Relaxed surfaces of HfSc8B12N2F (R3m)

Miller indices refer to the conventional cell with roughly a = 3.2 Å, c = 88.9 Å. A slab's termination, or an adsorbate's site, needn't be the most stable one. Unless it was free, the lattice is the bulk crystal's, which may come from another functional.

A (0001) slab (12 B, 1 F, 1 Hf, 2 N and 8 Sc atoms, net moment 1.1 μB), relaxed in r2SCAN with the first 17 atoms held:
24
Lattice="3.1559 0 0 -1.5779 2.7331 0 0 0 42.4159" pbc="T T F"
B 0 0 11.771
B 1.578 0.911 11.8
Sc 0 1.822 13.547
B 0 0 15.306
B 1.578 0.911 15.305
Sc 0 1.822 17.067
B 0 0 18.831
B 1.578 0.911 18.831
Hf 0 1.822 20.571
B 0 0 22.309
B 1.578 0.911 22.308
Sc 0 1.822 24.074
B 0 0 25.837
B 1.578 0.911 25.834
Sc 0 1.822 27.589
B 0 0 29.339
B 1.578 0.911 29.376
Sc 0 0 7.516
N 1.578 0.911 8.636
Sc 0 1.822 10.026
Sc 0 1.822 31.106
N 0 0 32.516
Sc 1.578 0.911 33.64
F 0 1.822 34.825
